Relaxed point defects in La2CuAu2 (C2/m)

Each is one defect in a periodic cell, named by the atoms that it adds and removes. Nearby atoms may have rearranged, and its site needn't be the most stable one. Unless it was free, the lattice is the bulk crystal's, which may come from another functional.

One interstitial O atom (Au20Cu10La20O), relaxed in r2SCAN with the lattice free:
51
Lattice="-5.2221 0.0001 10.3308 16.4626 -0.0001 -10.3876 4.8239 10.6955 -20.6333" pbc="T T T"
O 13.188 8.58 -21.972
Au 16.985 8.58 -21.94
La 14.456 10.564 -21.867
La 12.019 8.58 -19.78
La 17.603 6.445 -19.522
Au 15.275 8.58 -19.325
Cu 16.855 4.325 -17.354
Cu 11.267 6.452 -17.415
Cu 5.651 8.58 -17.185
La 14.634 6.442 -17.063
La 9.057 8.58 -17.02
Au 12.298 8.58 -16.418
Au 14.622 4.287 -14.721
Au 9.03 6.448 -14.691
Au 3.424 8.58 -14.685
La 12.275 6.436 -14.046
Cu 10.216 8.58 -13.858
La 6.732 8.58 -13.752
Au 11.713 4.335 -11.606
Au 5.952 6.227 -11.571
La 9.234 6.597 -11.536
La 3.597 8.58 -11.499
La 12.359 2.196 -9.209
La 6.739 4.269 -9.181
Au 9.919 4.327 -9.132
Au 4.3 6.442 -9.111
Cu 11.665 0.013 -7.113
Cu 6.013 2.14 -6.995
La 9.429 2.159 -6.722
La 3.809 4.306 -6.694
Au 12.669 2.156 -6.077
Au 7.048 4.309 -6.048
Au 1.429 6.441 -5.921
Au 9.428 0.017 -4.388
Au 3.78 2.178 -4.361
La 12.674 0.029 -3.743
La 7.013 2.193 -3.709
La 1.393 4.272 -3.681
Cu 10.42 2.149 -3.379
Cu 4.8 4.316 -3.35
Cu -0.8 6.44 -3.374
Au 6.35 0.238 -1.269
Au 0.871 2.13 -1.247
La 4.021 2.227 -1.178
La -1.599 4.238 -1.149
La 1.539 0.021 1.168
Au 4.699 0.023 1.191
Au -0.923 2.138 1.227
La -1.431 0.023 3.627
Au 1.827 0.024 4.381
Cu -0.402 0.025 6.928
